Relaxed structures: Fm-3m TaC(100) on F-43m AgI(110)

6 cells of TaC(100) on 2 of AgI(110), with [011] along [001]; the film is strained by +3.4% and −2.5% in the plane and +0.1% along its normal. The learned potential PET-MAD placed the film on the substrate, for up to three pairs of terminations. DFT then relaxed up to 6 Å on each side of the interface, with the rest of the substrate held and the rest of the film rigid, and the same atoms of each slab alone.

The interface (16 Ag, 36 C, 16 I and 36 Ta atoms), relaxed in r2SCAN+rVV10:
104
Lattice="0 6.5123 0 -9.2098 0 0 0 0 43.2" pbc="T T F"
I -5 1.716 6.627
I -0.395 1.716 6.627
Ag -7.34 2.559 7.958
Ag -2.736 2.559 7.958
Ag -8.937 0.201 8.854
Ag -4.332 0.201 8.854
I -6.726 5.031 9.135
I -2.121 5.031 9.135
I -4.605 1.628 11.333
I 0 1.628 11.333
Ag -6.907 3.256 11.333
Ag -2.302 3.256 11.333
Ag -4.605 0 13.636
Ag 0 0 13.636
I -6.907 4.884 13.636
I -2.302 4.884 13.636
I -4.605 1.628 15.938
I 0 1.628 15.938
Ag -6.907 3.256 15.938
Ag -2.302 3.256 15.938
Ag -4.605 0 18.241
Ag 0 0 18.241
I -6.907 4.884 18.241
I -2.302 4.884 18.241
Ag -2.469 2.997 20.319
I -0.028 1.657 20.533
I -4.773 1.557 20.66
Ag -7 3.331 20.654
I -2.09 4.952 22.387
I -6.968 5.309 22.553
Ag -3.854 0.627 23.13
Ag -0.233 0.644 23.127
C -3.458 0.273 25.299
C -0.376 0.275 25.303
C -0.377 3.512 25.334
C -6.52 0.297 25.414
C -6.515 3.495 25.367
C -3.459 3.51 25.351
Ta -8.037 1.917 25.521
Ta -5.013 1.924 25.522
Ta -1.923 1.924 25.503
Ta -8.022 5.132 25.476
Ta -5.006 5.136 25.514
Ta -1.919 5.109 25.462
Ta -6.529 0.223 27.645
Ta -3.435 0.214 27.627
Ta -0.391 0.199 27.618
C -8.066 1.893 27.587
C -4.982 1.893 27.593
C -1.914 1.893 27.572
Ta -3.438 3.579 27.639
Ta -0.39 3.587 27.629
C -1.917 5.15 27.59
C -8.058 5.154 27.593
C -4.985 5.155 27.59
Ta -6.531 3.571 27.657
C -3.453 0.27 29.832
C -0.38 0.27 29.83
Ta -8.049 1.897 29.806
Ta -4.99 1.897 29.811
Ta -1.919 1.906 29.798
C -0.381 3.515 29.848
Ta -8.051 5.142 29.792
Ta -4.989 5.138 29.787
Ta -1.919 5.154 29.786
C -6.52 0.271 29.854
C -6.52 3.514 29.859
C -3.451 3.514 29.851
Ta -6.52 0.267 32.05
Ta -3.45 0.267 32.05
Ta -0.38 0.267 32.05
C -8.055 1.895 32.05
C -4.985 1.895 32.05
C -1.915 1.895 32.05
Ta -6.52 3.523 32.05
Ta -3.45 3.523 32.05
Ta -0.38 3.523 32.05
C -8.055 5.151 32.05
C -4.985 5.151 32.05
C -1.915 5.151 32.05
Ta -8.054 1.893 34.22
Ta -4.984 1.893 34.22
Ta -1.915 1.893 34.22
Ta -8.054 5.149 34.22
Ta -4.984 5.149 34.22
Ta -1.915 5.149 34.22
C -6.519 0.266 34.297
C -3.449 0.266 34.297
C -0.379 0.266 34.297
C -6.519 3.522 34.297
C -3.449 3.522 34.297
C -0.379 3.522 34.297
Ta -6.516 0.268 36.353
Ta -3.446 0.268 36.353
Ta -0.376 0.268 36.353
Ta -6.516 3.524 36.353
Ta -3.446 3.524 36.353
Ta -0.376 3.524 36.353
C -8.051 1.894 36.569
C -4.981 1.894 36.569
C -1.911 1.894 36.569
C -8.051 5.15 36.569
C -4.981 5.15 36.569
C -1.911 5.15 36.569

The strained slab of Fm-3m TaC(100) alone (36 C and 36 Ta atoms), relaxed in r2SCAN+rVV10:
72
Lattice="0 6.5123 0 -9.2098 0 0 0 0 25.6" pbc="T T F"
C -6.512 0.274 7.175
C -3.442 0.274 7.175
C -0.372 0.274 7.175
C -6.512 3.53 7.175
C -3.442 3.53 7.175
C -0.372 3.53 7.175
Ta -8.047 1.902 7.372
Ta -4.977 1.902 7.372
Ta -1.907 1.902 7.372
Ta -8.047 5.158 7.372
Ta -4.977 5.158 7.372
Ta -1.907 5.158 7.372
C -8.047 1.902 9.438
C -4.978 1.902 9.438
C -1.907 1.902 9.438
C -8.047 5.158 9.438
C -4.978 5.158 9.438
C -1.907 5.159 9.438
Ta -6.512 0.274 9.496
Ta -3.442 0.274 9.496
Ta -0.373 0.274 9.496
Ta -6.512 3.53 9.496
Ta -3.442 3.53 9.496
Ta -0.373 3.53 9.496
Ta -8.047 1.903 11.644
Ta -4.978 1.903 11.644
Ta -1.908 1.903 11.644
Ta -8.047 5.159 11.644
Ta -4.978 5.159 11.644
Ta -1.908 5.159 11.644
C -6.513 0.275 11.707
C -3.443 0.275 11.707
C -0.373 0.275 11.707
C -6.513 3.531 11.707
C -3.443 3.531 11.707
C -0.373 3.531 11.707
Ta -6.513 0.274 13.907
Ta -3.443 0.274 13.907
Ta -0.373 0.274 13.907
C -8.047 1.903 13.907
C -4.978 1.903 13.907
C -1.908 1.903 13.907
Ta -6.513 3.531 13.907
Ta -3.443 3.531 13.907
Ta -0.373 3.531 13.907
C -8.047 5.159 13.907
C -4.978 5.159 13.907
C -1.908 5.159 13.907
Ta -8.047 1.901 16.077
Ta -4.977 1.901 16.077
Ta -1.907 1.901 16.077
Ta -8.047 5.157 16.077
Ta -4.977 5.157 16.077
Ta -1.907 5.157 16.077
C -6.511 0.274 16.154
C -3.441 0.274 16.154
C -0.371 0.274 16.154
C -6.511 3.53 16.154
C -3.441 3.53 16.154
C -0.371 3.53 16.154
Ta -6.508 0.276 18.21
Ta -3.438 0.276 18.21
Ta -0.368 0.276 18.21
Ta -6.508 3.532 18.21
Ta -3.438 3.532 18.21
Ta -0.368 3.532 18.21
C -8.043 1.902 18.426
C -4.973 1.902 18.426
C -1.903 1.902 18.426
C -8.043 5.158 18.426
C -4.973 5.158 18.426
C -1.903 5.158 18.426
